Relaxed surfaces of GaO2Zn2N (P63mc)

Miller indices refer to the conventional cell with roughly a = 3.2 Å, c = 15.6 Å. A slab's termination, or an adsorbate's site, needn't be the most stable one. Unless it was free, the lattice is the bulk crystal's, which may come from another functional.

A (10-10) slab (8 Ga, 8 N, 16 O and 16 Zn atoms), relaxed in r2SCAN+rVV10:
48
Lattice="3.1968 0 0 0 15.6526 0 0 0 23.1685" pbc="T T F"
O 1.598 1.873 6.902
N 1.598 7.37 7.009
O 1.598 12.368 6.978
Zn 1.598 5.521 7.207
Ga 1.598 0.126 7.287
Zn 1.598 10.549 7.254
Zn 0 2.655 7.694
O 0 4.554 7.826
Ga 0 7.824 7.842
Zn 0 13.028 7.801
N 0 15.042 7.875
O 0 9.773 7.974
O 0 1.89 9.62
Zn 0 5.321 9.735
N 0 7.303 9.777
O 0 12.382 9.76
Ga 0 15.623 9.787
Zn 0 10.456 9.855
Zn 1.598 2.618 10.544
O 1.598 4.544 10.616
N 1.598 15.088 10.641
Ga 1.598 7.807 10.659
Zn 1.598 13.08 10.674
O 1.598 9.75 10.763
O 1.598 1.924 12.406
Zn 1.598 5.254 12.495
N 1.598 7.262 12.528
Ga 1.598 15.633 12.509
Zn 1.598 10.444 12.625
O 1.598 12.371 12.552
Zn 0 2.63 13.313
O 0 4.556 13.409
Ga 0 7.797 13.381
Zn 0 13.147 13.433
N 0 15.129 13.391
O 0 9.716 13.548
O 0 1.947 15.194
N 0 7.215 15.294
O 0 12.38 15.343
Ga 0 15.65 15.327
Zn 0 5.201 15.367
Zn 0 10.481 15.475
Zn 1.598 2.722 15.915
Ga 1.598 7.953 15.881
Zn 1.598 13.347 15.961
O 1.598 4.542 16.19
N 1.598 15.196 16.159
O 1.598 9.7 16.267

A (11-20) slab (14 Ga, 14 N, 28 O and 28 Zn atoms), relaxed in r2SCAN+rVV10:
84
Lattice="5.5371 0 0 0 15.6526 0 0 0 23.5305" pbc="T T F"
N 1.823 7.3 6.927
N 3.714 15.126 6.927
O 1.782 1.886 6.954
O 3.701 4.532 6.964
O 3.755 9.713 6.954
O 1.836 12.358 6.964
Zn 3.474 2.718 7.134
Zn 2.047 5.435 7.143
Zn 2.064 10.544 7.134
Zn 3.49 13.261 7.143
Ga 2.026 0.104 7.227
Ga 3.511 7.93 7.227
Zn 0.861 2.636 8.509
O 0.955 4.557 8.543
Zn 4.648 5.269 8.5
Ga 0.939 7.81 8.525
Zn 4.676 10.462 8.509
O 4.582 12.383 8.543
Zn 0.889 13.096 8.5
Ga 4.598 15.636 8.525
O 4.57 1.922 8.553
N 4.646 7.268 8.576
O 0.967 9.748 8.553
N 0.891 15.094 8.576
O 1.807 1.918 10.147
O 3.731 9.744 10.147
Zn 3.657 2.631 10.176
O 3.715 4.561 10.155
Zn 1.864 5.293 10.169
N 1.859 7.295 10.164
Ga 3.708 7.805 10.188
Zn 1.88 10.458 10.176
O 1.822 12.387 10.155
Zn 3.673 13.12 10.169
N 3.678 15.121 10.164
Ga 1.829 15.631 10.188
O 4.592 1.924 11.765
Zn 0.907 2.624 11.765
O 0.944 4.555 11.765
Zn 4.628 5.277 11.765
N 4.642 7.279 11.765
Ga 0.948 7.811 11.765
O 0.945 9.75 11.765
Zn 4.63 10.45 11.765
O 4.593 12.381 11.765
Zn 0.909 13.103 11.765
N 0.895 15.105 11.765
Ga 4.589 15.638 11.765
Ga 3.708 7.805 13.342
Ga 1.829 15.631 13.342
O 1.807 1.918 13.384
Zn 3.657 2.631 13.354
O 3.715 4.561 13.375
Zn 1.864 5.293 13.361
N 1.859 7.295 13.367
O 3.731 9.744 13.384
Zn 1.88 10.458 13.354
O 1.822 12.387 13.375
Zn 3.673 13.12 13.361
N 3.678 15.121 13.367
O 4.57 1.922 14.978
Zn 0.861 2.636 15.021
O 0.955 4.557 14.987
Zn 4.648 5.269 15.03
N 4.646 7.268 14.955
Ga 0.939 7.81 15.006
O 0.967 9.748 14.978
Zn 4.676 10.462 15.021
O 4.582 12.383 14.987
Zn 0.889 13.096 15.03
N 0.891 15.094 14.955
Ga 4.598 15.636 15.006
Ga 2.026 0.104 16.303
Ga 3.511 7.93 16.303
Zn 3.474 2.718 16.397
Zn 2.047 5.435 16.387
Zn 2.064 10.544 16.397
Zn 3.49 13.261 16.387
O 1.782 1.886 16.577
O 3.701 4.532 16.567
N 1.823 7.3 16.603
O 3.755 9.713 16.577
O 1.836 12.358 16.567
N 3.714 15.126 16.603

A (21-30) slab (20 Ga, 20 N, 40 O and 40 Zn atoms), relaxed in r2SCAN+rVV10:
120
Lattice="8.458 0 0 0 15.6526 0 0 0 23.7065" pbc="T T F"
O 1.795 1.879 6.914
N 1.845 7.318 6.924
O 1.855 12.363 6.945
Ga 1.993 0.108 7.243
Zn 2.006 5.461 7.17
Zn 2.038 10.549 7.166
O 3.644 4.532 7.342
N 3.692 15.112 7.297
O 3.725 9.72 7.362
Zn 3.402 2.72 7.459
Zn 3.431 13.246 7.485
Ga 3.426 7.935 7.58
O 7.211 1.881 7.966
N 7.253 7.345 7.998
O 7.231 12.35 8.018
Zn 0.518 2.644 8.184
Zn 7.36 5.486 8.23
Zn 0.553 13.047 8.221
Ga 7.335 0.116 8.303
O 0.617 4.555 8.286
Ga 0.582 7.812 8.258
O 0.67 9.762 8.332
Zn 7.366 10.529 8.261
N 0.597 15.061 8.312
O 4.217 1.914 9.048
Zn 4.285 5.286 9.023
Ga 4.242 15.63 9.034
N 4.283 7.277 9.12
Zn 4.299 10.465 9.072
O 4.222 12.386 9.074
Zn 6.032 2.643 9.311
O 6.096 4.555 9.387
Ga 6.107 7.82 9.382
Zn 6.062 13.077 9.356
N 6.032 15.074 9.417
O 6.083 9.755 9.473
O 1.182 1.901 10.014
Zn 1.246 5.306 10.088
N 1.235 7.304 10.09
Zn 1.266 10.453 10.131
O 1.205 12.384 10.079
Ga 1.228 15.621 10.124
Zn 2.98 2.624 10.448
O 3.045 4.554 10.453
Ga 3.033 7.802 10.5
O 3.07 9.745 10.5
Zn 3.007 13.104 10.484
N 3.029 15.11 10.46
O 6.629 1.91 11.091
Zn 6.661 5.295 11.168
N 6.668 7.287 11.167
Zn 6.661 10.457 11.24
O 6.627 12.382 11.169
Ga 6.62 15.631 11.182
Zn 8.448 2.618 11.435
O 0.027 4.55 11.466
Ga 0.025 7.806 11.481
O 0.034 9.751 11.513
Zn 8.455 13.088 11.481
N 8.44 15.098 11.466
O 3.591 1.925 12.194
Zn 3.628 5.262 12.225
N 3.643 7.271 12.24
O 3.598 12.376 12.24
Ga 3.6 15.632 12.225
Zn 3.635 10.444 12.272
Zn 5.422 2.631 12.466
O 5.456 4.556 12.537
Ga 5.463 7.805 12.524
Zn 5.422 13.121 12.539
N 5.415 15.114 12.539
O 5.454 9.736 12.615
O 0.555 1.919 13.207
Zn 0.618 5.278 13.222
N 0.596 7.284 13.247
Ga 0.592 15.628 13.207
Zn 0.645 10.45 13.259
O 0.58 12.381 13.254
Zn 2.359 2.627 13.575
O 2.42 4.558 13.628
Ga 2.397 7.795 13.583
Zn 2.378 13.132 13.618
N 2.39 15.13 13.616
O 2.443 9.728 13.692
O 6 1.929 14.233
N 6.05 7.248 14.289
O 5.987 12.381 14.319
Ga 5.975 15.647 14.325
Zn 6.021 5.25 14.35
Zn 6.051 10.469 14.395
Zn 7.784 2.639 14.634
O 7.861 4.559 14.632
N 7.799 15.103 14.586
Ga 7.841 7.804 14.672
O 7.866 9.74 14.658
Zn 7.798 13.112 14.684
O 2.955 1.936 15.374
Zn 4.717 2.702 15.446
N 3.027 7.235 15.394
Ga 4.748 7.942 15.404
O 3.008 12.382 15.42
Ga 3.043 15.639 15.448
Zn 3.072 5.221 15.485
Zn 3.107 10.471 15.523
Zn 4.723 13.313 15.477
O 4.852 4.524 15.689
O 4.872 9.707 15.74
N 4.83 15.172 15.709
Ga 0.199 0.109 16.126
Zn 0.194 5.42 16.221
Zn 0.223 10.546 16.247
O 8.358 1.894 16.344
N 8.39 7.286 16.409
O 8.438 12.359 16.364
Zn 1.587 2.723 16.54
Ga 1.632 7.935 16.463
Zn 1.619 13.287 16.537
O 1.77 4.536 16.761
O 1.83 9.706 16.793
N 1.78 15.144 16.783

A (20-21) slab (16 Ga, 16 N, 32 O and 32 Zn atoms), relaxed in r2SCAN+rVV10 with the first 39 atoms held:
96
Lattice="3.1968 0 0 1.5984 31.4274 0 0 0 25.6686" pbc="T T F"
Zn 3.197 10.102 10.65
O 3.197 12.023 10.82
Zn 1.598 2.224 10.88
O 1.598 4.146 11.05
Ga 3.197 15.263 11.107
Ga 1.598 7.386 11.336
O 3.197 17.191 11.277
O 1.598 9.314 11.507
Zn 3.197 20.551 11.574
Zn 1.598 12.674 11.804
N 3.197 22.539 11.75
N 1.598 14.662 11.98
Zn 3.197 25.693 12.029
O 3.197 27.615 12.199
Zn 1.598 17.816 12.259
O 1.598 19.738 12.429
Ga 3.197 30.855 12.486
O 1.598 1.356 12.656
Ga 1.598 22.977 12.715
O 1.598 24.906 12.886
Zn 1.598 4.715 12.953
N 1.598 6.704 13.129
Zn 1.598 28.265 13.183
Zn 1.598 9.858 13.408
N 1.598 30.254 13.359
Zn 3.197 1.981 13.638
O 1.598 11.78 13.578
O 3.197 3.902 13.808
Ga 1.598 15.019 13.864
O 1.598 16.947 14.035
Ga 3.197 7.142 14.094
O 3.197 9.07 14.265
Zn 1.598 20.307 14.332
N 1.598 22.295 14.508
Zn 3.197 12.43 14.562
N 3.197 14.418 14.738
Zn 1.598 25.449 14.787
Zn 3.197 17.572 15.017
O 1.598 27.371 14.957
O 1.598 1.865 7.11
Ga 1.598 0.055 7.349
Zn 1.598 5.357 7.708
N 1.598 7.229 7.66
N 1.598 30.758 7.865
Zn 3.197 2.473 7.994
O 1.598 12.242 8.039
Zn 1.598 10.393 8.089
O 3.197 4.386 8.277
Ga 3.197 7.611 8.519
O 1.598 17.387 8.518
Ga 1.598 15.606 8.648
O 3.197 9.568 8.741
Zn 3.197 12.806 8.93
N 1.598 22.808 9.002
Zn 1.598 20.954 9.073
N 3.197 14.824 9.174
Zn 3.197 18.071 9.403
Zn 1.598 26.011 9.52
O 1.598 27.829 9.512
O 3.197 19.952 9.63
Ga 1.598 31.096 9.747
O 3.197 1.619 9.918
Ga 3.197 23.21 9.861
O 3.197 25.135 10.129
Zn 3.197 4.971 10.205
Zn 3.197 28.542 10.268
N 3.197 6.954 10.418
N 3.197 30.508 10.628
O 3.197 19.528 15.208
Ga 1.598 30.586 15.278
Ga 3.197 22.812 15.399
O 3.197 1.066 15.479
O 3.197 24.748 15.711
Zn 3.197 28.073 15.66
Zn 3.197 4.404 15.782
N 3.197 6.4 15.94
Zn 1.598 1.891 16.166
Zn 3.197 9.653 16.25
N 3.197 29.957 16.239
O 3.197 11.539 16.392
O 1.598 3.664 16.577
Ga 1.598 7.1 16.578
Ga 3.197 14.802 16.713
O 3.197 16.776 16.834
O 1.598 8.824 17.017
Zn 1.598 12.452 17.093
Zn 3.197 20.136 17.196
N 3.197 22.191 17.299
N 1.598 14.265 17.498
Zn 1.598 17.577 17.537
Zn 1.598 28.742 17.556
Zn 3.197 25.623 17.702
O 3.197 27.582 17.731
O 1.598 19.378 17.932
Ga 1.598 22.973 17.859
O 1.598 24.713 18.331
